Relaxed point defects in BiAsO4 (P21/c)

Each is one defect in a periodic cell, named by the atoms that it adds and removes. Nearby atoms may have rearranged, and its site needn't be the most stable one. Unless it was free, the lattice is the bulk crystal's, which may come from another functional.

O in place of one Bi atom (As12Bi11O49, charge -2, atomic moments summing to 0.9 μB), loosely relaxed in r2SCAN:
72
Lattice="-6.7446 7.2107 -0.0114 -1.7758 -7.2107 -6.6616 -4.9688 -7.2107 6.6502" pbc="T T T"
O -8.288 -1.058 -5.937
As -7.355 -2.506 -5.298
Bi -4.102 -2.745 -5.2
O -8.018 0.069 -5.229
O -4.42 -7.349 -5.05
As -5.427 -6.076 -4.728
O -4.679 -4.683 -4.071
O -6.322 -2.003 -4.079
O -6.62 -6.483 -3.528
O -6.25 0.928 -3.207
O -8.69 -0.823 -3.108
O -9.01 -5.14 -2.638
O -2.228 -4.987 -2.555
O -3.92 -2.543 -2.643
O -4.017 -9.761 -2.524
As -9.906 -1.182 -1.981
As -3.107 -1.201 -1.974
Bi -6.755 -0.869 -1.971
Bi -6.663 -8.159 -1.911
O -4.356 -7.195 -1.778
O -6.689 -3.642 -1.727
Bi -4.251 -4.606 -1.561
O -4.223 -0.018 -1.592
O -6.683 -10.772 -1.491
Bi -4.361 2.563 -1.53
O -6.617 3.545 -1.493
As -7.883 -4.776 -1.421
Bi -11.144 -4.619 -1.377
As -7.887 2.445 -1.305
O -7.167 -6.181 -0.767
O -1.989 -1.644 -0.78
O -8.806 -8.741 -0.717
O -7.197 1.005 -0.697
O -8.899 -1.468 -0.642
O -9.043 -4.265 -0.253
O -9.051 -11.641 -0.181
O -2.292 -4.348 -0.063
O -4.432 -2.798 0.142
O -4.462 4.339 0.136
O -11.205 -2.917 0.201
O -4.688 -5.623 0.646
O -6.283 -8.156 0.694
O -11.228 -5.759 0.666
O -4.765 1.602 0.726
O -6.42 -1.003 0.762
As -5.642 -9.596 1.344
As -5.645 -2.41 1.298
Bi -9.133 -2.662 1.391
O -6.847 -3.584 1.455
Bi -2.486 -2.565 1.479
O -6.894 -10.665 1.613
O -6.835 3.637 1.625
O -9.153 0.08 1.704
O -9.097 -7.242 1.825
Bi -6.879 -6.218 1.844
As -3.618 -5.974 1.91
Bi -6.865 0.963 1.859
As -10.305 -6.05 2.026
O -9.411 -4.652 2.498
O -2.929 -4.598 2.625
O -4.621 -2.187 2.631
O -11.298 -2.141 2.611
O -4.813 -6.547 3.008
O -6.914 -7.926 3.485
O -6.951 -0.761 3.497
O -7.125 -5.032 3.999
O -8.897 -2.597 4.075
Bi -11.614 -0.947 4.626
As -8.115 -1.215 4.679
O -9.319 -0.052 4.892
As -6.062 -4.792 5.308
O -5.168 -6.168 5.668

O in place of one Bi atom (As12Bi11O49, charge -4, atomic moments summing to 0.9 μB), relaxed in r2SCAN:
72
Lattice="-6.7446 7.2107 -0.0114 -1.7758 -7.2107 -6.6616 -4.9688 -7.2107 6.6502" pbc="T T T"
O -8.252 -1.161 -6.113
As -7.413 -2.403 -5.377
Bi -4.15 -2.679 -5.143
As -5.225 -6.127 -4.85
O -4.552 -7.645 -4.404
O -4.65 -4.689 -4.064
O -6.336 -1.931 -4.142
O -6.589 -6.421 -3.587
O -6.319 0.901 -3.262
O -8.656 -0.739 -3.113
O -3.966 -9.747 -2.552
O -8.961 -5.169 -2.592
O -2.191 -4.921 -2.563
O -3.93 -2.537 -2.634
Bi -6.548 -8.078 -2.05
As -9.853 -1.176 -1.99
As -3.112 -1.183 -1.982
Bi -6.704 -0.903 -2.014
O -6.675 -3.609 -1.717
O -4.264 -0.018 -1.651
O -4.263 -7.189 -1.616
O -6.586 -10.721 -1.534
Bi -4.229 -4.59 -1.543
As -7.839 -4.772 -1.387
Bi -4.307 2.582 -1.414
O -6.57 3.526 -1.436
Bi -11.138 -4.704 -1.297
As -7.852 2.424 -1.296
O -7.033 -6.153 -0.794
O -2.024 -1.615 -0.756
O -8.777 -8.598 -0.652
O -8.832 -1.575 -0.689
O -7.176 0.969 -0.736
O -8.983 -11.359 -0.317
O -9 -4.333 -0.194
O -2.256 -4.379 -0.066
O -4.405 -2.798 0.117
O -4.409 4.268 0.193
O -11.175 -2.969 0.257
O -2.289 0.928 0.477
O -6.156 -8.125 0.73
O -11.214 -5.862 0.672
O -4.658 -5.559 0.711
O -4.772 1.556 0.745
O -6.349 -0.995 0.785
As -5.624 -2.442 1.268
As -5.603 -9.585 1.401
O -6.85 -3.596 1.416
Bi -9.132 -2.654 1.424
O -6.896 -10.618 1.603
Bi -2.405 -2.633 1.591
O -9.178 0.002 1.648
O -6.761 3.627 1.744
O -9.065 -7.24 1.894
Bi -6.777 -6.242 1.88
As -3.582 -6.023 1.942
Bi -6.728 1.044 1.884
As -10.285 -6.058 2.046
O -9.436 -4.643 2.527
O -4.65 -2.337 2.649
O -11.264 -2.185 2.676
O -9.567 2.525 2.661
O -4.788 -6.552 3.043
O -6.906 -7.937 3.498
O -6.903 -0.755 3.503
O -7.029 -5.11 4.023
O -8.792 -2.609 4.117
As -8.05 -1.197 4.704
Bi -11.607 -0.949 4.901
O -9.299 -0.064 4.873
As -5.967 -4.727 5.291
O -4.964 -6.032 5.708

O in place of one As atom (As11Bi12O49, charge +1), loosely relaxed in r2SCAN:
72
Lattice="-6.7446 7.2107 -0.0114 -1.7758 -7.2107 -6.6616 -4.9688 -7.2107 6.6502" pbc="T T T"
O -8.22 -1.07 -5.919
As -7.448 -2.482 -5.343
O -4.218 -7.208 -4.899
As -5.393 -6.017 -4.656
Bi -1.996 -6.384 -4.549
O -6.381 -2.163 -4.063
O -4.619 -4.644 -4.02
O -6.609 0.694 -3.559
O -6.58 -6.55 -3.503
O -8.756 -0.721 -2.983
O -10.457 -2.706 -2.849
O -2.147 -5.006 -2.687
O -8.884 -5.182 -2.606
O -3.953 -2.503 -2.582
As -3.147 -1.117 -1.995
Bi -6.624 -8.229 -1.936
Bi -6.67 -0.938 -1.883
O -4.386 -7.374 -1.752
As -9.987 -1.426 -1.797
O -4.313 0.064 -1.724
O -6.606 -3.753 -1.585
O -6.598 3.562 -1.646
O -6.555 -10.842 -1.452
Bi -11.029 -4.509 -1.467
Bi -4.358 -4.494 -1.493
As -7.833 2.43 -1.385
As -7.795 -4.928 -1.335
O -8.835 -8.83 -0.752
O -2.038 -1.461 -0.751
O -7.089 1.019 -0.785
O -7.056 -6.33 -0.718
O -8.586 -1.56 -0.731
O -10.826 -2.497 -0.409
O -2.269 -4.334 -0.223
O -8.974 -11.564 -0.072
O -8.942 -4.455 -0.138
O -4.446 -2.866 0.157
O -4.457 4.359 0.153
O -4.753 -5.653 0.741
O -6.288 -8.33 0.824
O -11.419 -5.397 0.753
O -6.367 -1.026 0.763
O -4.729 1.54 0.776
Bi -9.204 -2.597 1.153
As -5.61 -2.432 1.338
Bi -9.31 -9.686 1.398
O -6.722 -10.462 1.548
O -5.88 -9.445 1.482
Bi -2.368 -2.711 1.492
O -6.852 3.559 1.541
O -9.331 -7.307 1.591
O -6.84 -3.574 1.567
O -9.259 -0.098 1.65
As -3.621 -6.071 1.936
As -10.39 -6.035 1.934
Bi -6.815 0.944 1.902
Bi -6.803 -5.97 2.057
O -11.592 -2.174 2.315
O -9.483 2.475 2.499
O -9.409 -4.829 2.644
O -4.536 -2.195 2.635
O -4.789 -6.436 3.161
O -6.965 -7.843 3.473
O -6.962 -0.78 3.502
O -9.003 -2.558 4.031
O -7.061 -4.958 4.08
As -8.157 -1.221 4.661
Bi -11.663 -0.876 4.921
O -9.316 -0.042 4.996
Bi -9.326 -4.557 5.079
As -6.026 -4.745 5.424
O -5.313 -6.2 5.953

O in place of one As atom (As11Bi12O49, charge +3, atomic moments summing to 1.7 μB), loosely relaxed in r2SCAN:
72
Lattice="-6.7446 7.2107 -0.0114 -1.7758 -7.2107 -6.6616 -4.9688 -7.2107 6.6502" pbc="T T T"
O -8.237 -1.03 -5.91
As -7.476 -2.432 -5.304
Bi -4.355 -2.541 -5.232
O -4.178 -7.193 -4.897
Bi -1.927 -6.299 -4.664
As -5.361 -6.008 -4.682
O -4.592 -4.616 -4.082
O -6.359 -2.079 -4.074
O -6.554 -6.517 -3.545
O -6.542 0.78 -3.516
O -8.685 -0.685 -3.036
O -8.908 -5.168 -2.669
O -2.159 -4.98 -2.688
O -10.609 -2.61 -2.668
O -4.004 -2.523 -2.567
Bi -6.67 -8.271 -1.958
As -3.16 -1.178 -1.966
As -9.903 -1.249 -1.943
Bi -6.559 -0.851 -1.875
O -4.317 0.04 -1.721
O -4.345 -7.314 -1.636
O -6.623 -3.767 -1.607
O -6.649 3.66 -1.593
O -6.632 -10.86 -1.478
Bi -11.126 -4.587 -1.459
Bi -4.386 -4.561 -1.471
As -7.777 -4.976 -1.43
As -7.864 2.495 -1.388
Bi -4.431 2.604 -1.348
O -8.837 -8.753 -0.751
O -7.06 -6.368 -0.786
O -7.036 1.114 -0.815
O -8.731 -1.625 -0.696
O -2.09 -1.513 -0.694
O -8.971 -4.592 -0.22
O -2.311 -4.34 -0.189
O -11.022 -2.874 0.037
O -4.566 -2.912 0.176
O -4.507 4.355 0.172
O -11.493 -5.702 0.666
O -4.774 -5.686 0.74
O -6.316 -0.886 0.67
O -4.697 1.574 0.736
O -6.508 -8.565 0.829
Bi -9.22 -2.885 1.05
As -5.731 -2.334 1.292
O -6.806 -10.649 1.397
O -6.01 -9.633 1.425
O -7.127 -3.357 1.487
Bi -2.467 -2.711 1.463
O -6.9 3.629 1.59
O -9.182 0.005 1.661
O -9.175 -7.167 1.753
As -10.387 -6.001 1.904
Bi -6.811 1.035 1.905
As -3.671 -6.04 1.968
Bi -6.85 -6.23 2.072
O -9.618 -4.55 2.455
O -2.833 -4.693 2.573
O -4.723 -2.252 2.644
O -10.073 -1.692 2.593
O -4.803 -6.547 3.155
O -6.938 -7.951 3.518
O -6.939 -0.711 3.483
O -7.107 -5.032 3.968
O -8.848 -2.593 4.072
As -8.124 -1.139 4.649
Bi -11.657 -0.912 4.973
O -9.339 -0.018 4.952
As -6.109 -4.772 5.327
O -5.399 -6.19 5.95
O -7.326 -4.335 6.451

O in place of one As atom (As11Bi12O49, charge -1), loosely relaxed in r2SCAN:
72
Lattice="-6.7446 7.2107 -0.0114 -1.7758 -7.2107 -6.6616 -4.9688 -7.2107 6.6502" pbc="T T T"
O -8.291 -1.1 -5.817
As -7.451 -2.486 -5.322
O -4.194 -7.209 -4.963
As -5.352 -6.022 -4.652
Bi -1.941 -6.401 -4.643
O -4.563 -4.664 -4.015
O -6.392 -2.202 -4.031
O -6.605 0.687 -3.563
O -6.542 -6.539 -3.503
O -8.737 -0.702 -2.998
O -10.373 -2.7 -2.859
O -8.846 -5.183 -2.645
O -2.162 -5.062 -2.642
O -3.962 -2.494 -2.595
As -3.126 -1.134 -1.973
Bi -6.598 -8.216 -1.887
Bi -6.742 -0.97 -1.859
O -4.385 -7.356 -1.842
As -9.966 -1.398 -1.8
O -4.255 0.072 -1.683
O -6.622 3.57 -1.654
O -6.609 -3.723 -1.569
O -6.597 -10.861 -1.474
Bi -10.999 -4.476 -1.493
Bi -4.328 -4.514 -1.514
As -7.827 2.417 -1.374
As -7.818 -4.885 -1.327
O -2.015 -1.597 -0.785
O -7.022 1.04 -0.782
O -8.88 -8.714 -0.717
O -7.066 -6.284 -0.713
O -8.622 -1.443 -0.695
O -10.864 -2.41 -0.46
O -9 -4.406 -0.193
O -2.26 -4.384 -0.186
O -8.999 -11.525 -0.127
O -4.48 4.401 0.146
O -4.398 -2.905 0.183
O -4.722 -5.767 0.674
O -11.423 -5.465 0.731
O -6.718 -8.61 0.832
O -6.312 -1.065 0.774
O -4.687 1.562 0.784
O -6.056 -9.702 1.256
Bi -9.26 -9.653 1.412
Bi -2.32 -2.677 1.438
As -5.564 -2.466 1.373
Bi -9.488 -2.418 1.354
O -6.831 3.509 1.495
O -6.714 -3.666 1.63
O -9.25 -7.221 1.674
O -9.213 -0.044 1.706
O -6.842 -10.533 1.901
As -3.628 -6.042 1.934
Bi -6.757 0.933 1.896
As -10.384 -5.992 1.962
Bi -6.844 -5.957 2.027
O -11.319 -1.932 2.461
O -9.533 2.526 2.493
O -9.488 -4.73 2.665
O -4.487 -2.161 2.654
O -4.807 -6.353 3.163
O -6.936 -7.858 3.491
O -6.922 -0.788 3.493
O -7.104 -4.995 4.071
O -8.951 -2.55 4.063
Bi -11.635 -1.025 4.549
As -8.141 -1.17 4.646
O -9.321 0.01 4.854
Bi -9.29 -4.546 5.143
As -6.032 -4.806 5.405
O -5.373 -6.268 5.907

O in place of one As atom (As11Bi12O49, charge -3), loosely relaxed in r2SCAN:
72
Lattice="-6.7446 7.2107 -0.0114 -1.7758 -7.2107 -6.6616 -4.9688 -7.2107 6.6502" pbc="T T T"
O -8.2 -1.027 -5.857
As -7.44 -2.457 -5.336
O -4.179 -7.259 -4.91
Bi -1.944 -6.329 -4.7
As -5.355 -6.079 -4.614
O -4.524 -4.701 -4.038
O -6.448 -2.236 -3.993
O -6.601 0.664 -3.597
O -6.511 -6.545 -3.438
O -8.743 -0.68 -3.004
O -10.355 -2.71 -2.867
O -2.169 -5.064 -2.657
O -8.869 -5.222 -2.595
O -3.882 -2.597 -2.566
Bi -6.709 -0.987 -1.973
As -3.127 -1.206 -1.911
O -4.347 -7.299 -1.831
As -9.954 -1.373 -1.832
O -4.318 -0.038 -1.714
O -6.682 3.623 -1.705
O -6.666 -10.837 -1.568
Bi -6.551 -8.297 -1.585
Bi -11.006 -4.499 -1.6
O -6.607 -3.769 -1.582
Bi -4.306 -4.614 -1.506
As -7.824 2.422 -1.401
As -7.836 -4.884 -1.289
O -6.972 1.064 -0.832
O -8.862 -8.646 -0.721
O -2.072 -1.589 -0.655
O -8.597 -1.548 -0.747
O -7.08 -6.269 -0.618
O -10.933 -2.31 -0.498
O -9.103 -11.428 -0.225
O -9.045 -4.367 -0.197
O -2.282 -4.431 -0.216
O -4.509 4.393 0.121
O -4.453 -3.006 0.176
O -11.454 -5.57 0.672
O -6.774 -8.591 0.825
O -6.283 -1.087 0.769
O -4.617 1.506 0.762
O -4.673 -5.936 0.854
Bi -9.476 -2.283 1.263
O -7.046 -10.813 1.379
Bi -9.024 -9.78 1.377
O -6.103 -9.719 1.449
As -5.61 -2.529 1.372
O -6.852 3.557 1.449
Bi -2.419 -2.842 1.482
O -8.907 0.024 1.463
O -6.82 -3.68 1.572
O -9.149 -7.039 1.725
As -10.391 -5.915 1.945
Bi -6.778 0.887 1.891
Bi -6.752 -6.141 1.987
As -3.613 -6.406 2.126
O -10.9 -0.944 2.431
O -4.515 -2.278 2.645
O -9.454 2.278 2.574
O -9.757 -4.524 2.669
O -4.823 -6.082 3.458
O -6.921 -0.811 3.464
O -6.913 -7.894 3.59
O -7.216 -5.036 4.061
O -8.952 -2.54 4.092
As -8.12 -1.161 4.622
Bi -11.616 -0.807 4.671
O -9.281 0.06 4.809
Bi -9.353 -4.513 5.16
As -6.11 -4.758 5.338
O -5.508 -6.196 6.014

O in place of one As atom (As11Bi12O49, charge -5), loosely relaxed in r2SCAN:
72
Lattice="-6.7446 7.2107 -0.0114 -1.7758 -7.2107 -6.6616 -4.9688 -7.2107 6.6502" pbc="T T T"
O -8.158 -1.026 -5.894
As -7.376 -2.445 -5.346
O -4.193 -7.245 -4.938
Bi -1.879 -6.269 -4.753
As -5.359 -6.061 -4.609
O -4.513 -4.727 -3.971
O -6.434 -2.168 -3.984
O -6.553 -6.531 -3.489
O -6.617 0.643 -3.53
O -8.784 -0.683 -2.985
O -10.417 -2.651 -2.882
O -8.919 -5.203 -2.638
O -2.176 -5.07 -2.645
O -3.744 -2.604 -2.626
Bi -11.121 -4.573 -1.866
As -3.116 -1.171 -1.925
Bi -6.851 -1.077 -1.904
O -4.359 -7.191 -1.827
As -10.023 -1.317 -1.826
O -4.35 -0.065 -1.719
O -6.672 -10.797 -1.58
Bi -4.289 -4.563 -1.588
O -6.74 -3.645 -1.646
O -6.641 3.575 -1.637
Bi -6.508 -8.332 -1.452
As -7.831 2.413 -1.381
Bi -4.368 2.708 -1.416
As -7.959 -4.756 -1.297
O -8.839 -8.781 -0.823
O -7.072 1.022 -0.781
O -8.787 -1.545 -0.666
O -2.032 -1.515 -0.681
O -4.522 -9.414 -0.609
O -7.144 -6.117 -0.642
O -9.216 -4.322 -0.253
O -2.305 -4.368 -0.244
O -8.946 -11.426 -0.084
O -4.439 -2.892 0.05
O -4.461 4.402 0.105
O -6.842 -8.314 0.732
O -11.457 -5.723 0.685
O -6.258 -1.052 0.722
O -4.568 1.552 0.731
O -4.682 -5.839 0.878
O -6.714 -11.018 1.339
As -5.616 -2.535 1.283
Bi -8.541 -9.696 1.352
O -6.779 -3.707 1.439
Bi -2.414 -2.71 1.444
Bi -10.37 -2.543 1.38
O -6.818 3.598 1.464
O -9.168 -7.115 1.685
Bi -6.87 -6.337 1.69
O -8.974 0.028 1.714
Bi -6.805 0.828 1.875
As -10.416 -6.005 1.986
O -5.562 -10.623 2.146
As -3.641 -6.307 2.155
O -4.479 -7.971 2.394
O -4.499 -2.303 2.549
O -9.449 2.439 2.481
O -9.702 -4.649 2.692
O -6.942 -0.86 3.388
O -6.91 -7.835 3.582
O -4.492 -5.972 3.692
O -7.22 -4.986 4.119
O -9.073 -2.534 4.057
As -8.116 -1.222 4.551
Bi -11.599 -0.744 4.728
O -9.213 0.022 4.867
As -6.095 -4.742 5.345
O -5.483 -6.182 6.03

O in place of one As atom (As11Bi12O49, charge +2, atomic moments summing to 2.6 μB), loosely relaxed in r2SCAN:
72
Lattice="-6.7446 7.2107 -0.0114 -1.7758 -7.2107 -6.6616 -4.9688 -7.2107 6.6502" pbc="T T T"
O -8.234 -1.036 -5.918
As -7.464 -2.439 -5.32
Bi -4.341 -2.515 -5.236
O -4.184 -7.175 -4.919
Bi -1.914 -6.291 -4.696
As -5.377 -6.007 -4.689
O -4.63 -4.613 -4.067
O -6.362 -2.096 -4.076
O -6.575 -6.523 -3.552
O -6.567 0.733 -3.534
O -8.706 -0.702 -3.129
O -8.889 -5.16 -2.672
O -2.163 -5.012 -2.697
O -10.63 -2.603 -2.675
O -3.967 -2.532 -2.595
Bi -6.663 -8.244 -1.95
As -9.912 -1.221 -2.002
As -3.158 -1.163 -1.988
Bi -6.619 -0.898 -1.875
O -4.362 -7.277 -1.731
O -4.341 0.025 -1.743
O -6.617 -3.743 -1.602
O -6.643 3.632 -1.642
O -6.645 -10.825 -1.49
Bi -4.371 -4.55 -1.496
As -7.793 -4.934 -1.404
Bi -11.093 -4.533 -1.385
As -7.852 2.468 -1.409
Bi -4.413 2.602 -1.397
O -8.847 -8.783 -0.755
O -7.074 -6.333 -0.769
O -8.754 -1.549 -0.768
O -7.047 1.081 -0.823
O -2.097 -1.49 -0.705
O -9.098 -11.54 -0.174
O -8.984 -4.497 -0.222
O -2.293 -4.341 -0.22
O -11.018 -2.823 0.052
O -4.48 -2.9 0.162
O -4.5 4.363 0.154
O -11.476 -5.675 0.687
O -4.754 -5.725 0.748
O -6.383 -0.999 0.706
O -4.715 1.549 0.725
O -6.49 -8.542 0.801
Bi -9.186 -2.753 1.167
As -5.667 -2.41 1.303
O -6.789 -10.633 1.383
O -5.972 -9.621 1.375
Bi -2.438 -2.71 1.444
O -6.922 -3.555 1.516
O -6.872 3.606 1.566
O -9.192 -7.206 1.714
O -9.268 -0.119 1.78
As -10.376 -6.019 1.929
Bi -6.818 0.995 1.924
As -3.66 -6.067 1.994
Bi -6.84 -6.129 2.052
O -9.581 -4.623 2.521
O -9.505 2.483 2.508
O -4.62 -2.201 2.62
O -10.444 -1.772 2.818
O -4.827 -6.43 3.21
O -6.935 -7.909 3.51
O -6.943 -0.726 3.501
O -7.136 -5.031 4.027
O -8.879 -2.588 4.03
As -8.142 -1.16 4.656
Bi -11.667 -0.875 4.956
O -9.341 -0.03 4.977
As -6.107 -4.743 5.357
O -5.377 -6.153 5.975

O in place of one As atom (As11Bi12O49, charge -2, atomic moments summing to 0.9 μB), loosely relaxed in r2SCAN:
72
Lattice="-6.7446 7.2107 -0.0114 -1.7758 -7.2107 -6.6616 -4.9688 -7.2107 6.6502" pbc="T T T"
O -8.232 -1.058 -5.847
As -7.45 -2.473 -5.339
O -4.197 -7.257 -4.915
Bi -1.978 -6.405 -4.665
As -5.356 -6.06 -4.631
O -4.547 -4.697 -4.008
O -6.425 -2.236 -4.019
O -6.627 0.659 -3.574
O -6.519 -6.553 -3.457
O -8.743 -0.736 -3.016
O -10.393 -2.736 -2.851
O -8.857 -5.192 -2.618
O -2.183 -5.091 -2.65
O -3.919 -2.567 -2.555
Bi -6.589 -8.201 -1.872
O -4.361 -7.349 -1.861
As -3.121 -1.189 -1.913
Bi -6.689 -0.991 -1.942
As -9.962 -1.413 -1.826
O -4.295 0.001 -1.711
O -6.667 3.596 -1.746
O -6.597 -3.738 -1.583
O -6.626 -10.831 -1.469
Bi -4.322 -4.573 -1.542
Bi -10.996 -4.514 -1.534
As -7.82 2.413 -1.411
As -7.818 -4.877 -1.311
O -8.582 -1.547 -0.761
O -6.989 1.05 -0.817
O -8.89 -8.658 -0.721
O -7.05 -6.268 -0.684
O -2.077 -1.593 -0.656
O -10.873 -2.35 -0.451
O -9.061 -11.441 -0.164
O -9.007 -4.387 -0.19
O -2.271 -4.42 -0.226
O -4.495 4.411 0.124
O -4.438 -3.013 0.218
O -11.441 -5.538 0.701
O -4.708 -5.945 0.848
O -6.301 -1.083 0.76
O -4.638 1.537 0.773
O -6.798 -8.616 0.872
Bi -9.201 -9.665 1.344
Bi -9.399 -2.279 1.255
O -6.119 -9.68 1.411
As -5.602 -2.499 1.377
O -8.922 0.025 1.398
O -6.848 3.532 1.444
Bi -2.397 -2.866 1.464
O -6.95 -10.73 1.591
O -6.792 -3.667 1.615
O -9.242 -7.187 1.695
Bi -6.831 0.933 1.847
As -10.399 -5.984 1.958
Bi -6.726 -5.998 2.024
As -3.622 -6.415 2.099
O -10.859 -0.939 2.435
O -9.439 2.246 2.548
O -9.636 -4.66 2.691
O -4.534 -2.225 2.674
O -4.857 -6.076 3.422
O -6.936 -0.787 3.472
O -6.915 -7.897 3.572
O -7.18 -4.989 4.095
O -8.956 -2.548 4.076
As -8.146 -1.168 4.628
Bi -4.887 -8.005 4.675
O -9.301 0.054 4.806
Bi -9.33 -4.55 5.109
As -6.077 -4.751 5.39
O -5.486 -6.208 6.02

O in place of one As atom (As11Bi12O49, charge -4, atomic moments summing to 0.8 μB), loosely relaxed in r2SCAN:
72
Lattice="-6.7446 7.2107 -0.0114 -1.7758 -7.2107 -6.6616 -4.9688 -7.2107 6.6502" pbc="T T T"
O -8.18 -1.036 -5.879
As -7.387 -2.445 -5.343
O -4.254 -7.299 -4.924
Bi -2.001 -6.375 -4.739
As -5.411 -6.097 -4.601
O -6.347 -2.13 -4.052
O -4.536 -4.768 -3.981
O -6.647 0.708 -3.574
O -6.609 -6.579 -3.5
O -8.751 -0.76 -3.018
O -10.521 -2.659 -2.795
O -3.78 -2.569 -2.668
O -8.909 -5.279 -2.614
O -2.192 -5.088 -2.634
Bi -6.716 -1.02 -1.99
As -3.091 -1.174 -1.935
O -4.258 -7.161 -1.815
Bi -11.098 -4.698 -1.802
As -9.974 -1.335 -1.811
O -4.308 -0.031 -1.772
Bi -4.283 -4.581 -1.659
O -6.707 -3.672 -1.748
O -6.661 3.579 -1.666
O -6.58 -10.837 -1.361
As -7.836 2.409 -1.38
As -7.903 -4.78 -1.329
Bi -6.331 -8.373 -1.191
O -8.752 -8.729 -0.896
O -8.612 -1.597 -0.75
O -7.037 1.023 -0.819
O -2.088 -1.59 -0.657
O -7.077 -6.1 -0.612
O -4.282 -9.259 -0.386
O -9.149 -4.304 -0.268
O -2.305 -4.403 -0.225
O -9.032 -11.378 -0.143
O -4.49 -2.986 0.102
O -4.476 4.423 0.089
O -11.554 -5.628 0.627
O -6.147 -0.969 0.673
O -4.6 1.574 0.741
O -6.93 -8.289 0.877
O -4.831 -5.943 1.021
Bi -8.847 -9.574 1.3
As -5.666 -2.49 1.282
Bi -9.47 -2.274 1.273
O -7.003 -3.493 1.366
O -9.032 0.057 1.358
O -6.988 -11.015 1.533
Bi -2.511 -2.8 1.475
O -6.799 3.588 1.525
O -9.291 -7.084 1.594
Bi -7.013 -6.254 1.746
Bi -6.792 0.893 1.822
As -10.494 -5.911 1.908
O -5.873 -10.602 2.147
As -3.665 -6.413 2.182
O -10.92 -0.916 2.534
O -9.415 2.295 2.511
O -9.702 -4.595 2.598
O -4.588 -2.428 2.591
O -7.14 -0.906 3.167
O -6.866 -7.793 3.613
O -4.49 -6.029 3.748
O -7.136 -4.886 4.071
O -9.033 -2.56 4.092
As -8.085 -1.22 4.519
Bi -11.568 -0.792 4.73
O -9.184 0.005 4.909
Bi -9.308 -4.499 5.2
As -6.087 -4.734 5.382
O -5.595 -6.209 6.069

Bi in place of one O atom (As12Bi13O47, charge +1), loosely relaxed in r2SCAN:
72
Lattice="-6.7446 7.2107 -0.0114 -1.7758 -7.2107 -6.6616 -4.9688 -7.2107 6.6502" pbc="T T T"
O -8.311 -1.305 -5.91
As -7.537 -2.711 -5.304
O -4.115 -7.248 -4.888
Bi -8.542 0.645 -4.882
As -5.389 -6.17 -4.656
Bi -3.146 -3.639 -4.745
O -6.577 -2.37 -3.968
O -4.831 -4.75 -3.895
O -6.438 0.578 -3.661
O -6.573 -6.658 -3.531
O -8.671 -0.745 -3.123
O -2.094 -5.116 -2.744
O -8.822 -5.132 -2.629
O -3.715 -2.766 -2.604
O -10.624 -2.543 -2.615
As -3.056 -1.28 -2.031
As -9.876 -1.163 -1.982
O -4.317 -0.182 -1.885
Bi -6.553 -8.183 -1.771
Bi -6.648 -1.017 -1.796
O -4.34 -7.221 -1.739
O -6.655 3.582 -1.652
Bi -11.026 -4.484 -1.454
O -6.607 -3.572 -1.474
O -6.621 -10.911 -1.389
As -7.839 2.404 -1.418
Bi -4.323 2.632 -1.445
As -7.806 -4.758 -1.331
Bi -4.384 -4.661 -1.339
O -8.787 -8.591 -0.8
O -6.933 -6.114 -0.755
O -7.024 1.028 -0.815
O -2.025 -1.538 -0.727
O -8.774 -1.408 -0.712
O -9.01 -11.608 -0.159
O -2.302 -4.406 -0.246
O -9.003 -4.297 -0.19
O -4.404 -2.91 0.148
O -11.029 -2.716 0.116
O -4.565 4.212 0.15
O -6.274 -8.169 0.621
O -11.479 -5.533 0.671
O -6.395 -1.145 0.684
O -4.62 1.363 0.686
O -4.547 -5.743 0.775
Bi -9.869 -8.59 1.142
As -5.593 -2.503 1.344
As -5.499 -9.554 1.374
Bi -2.414 -2.667 1.388
Bi -9.105 -2.449 1.392
O -6.957 3.344 1.469
O -6.741 -3.707 1.58
O -8.963 -6.552 1.672
Bi -6.63 -6.165 1.842
O -9.034 0.052 1.786
Bi -6.774 0.909 1.857
As -10.407 -5.682 1.976
As -3.493 -6.014 2.08
O -11.049 -1.646 2.432
O -4.501 -2.191 2.596
O -9.466 2.602 2.592
O -9.939 -4.253 2.692
O -4.675 -6.334 3.289
O -6.848 -8.058 3.429
O -6.908 -0.848 3.372
O -7.131 -5.127 4.043
O -8.887 -2.574 4.135
As -8.088 -1.146 4.542
Bi -11.547 -1.017 4.668
O -9.262 0.012 4.889
As -6.057 -4.888 5.332
O -5.352 -6.317 5.932
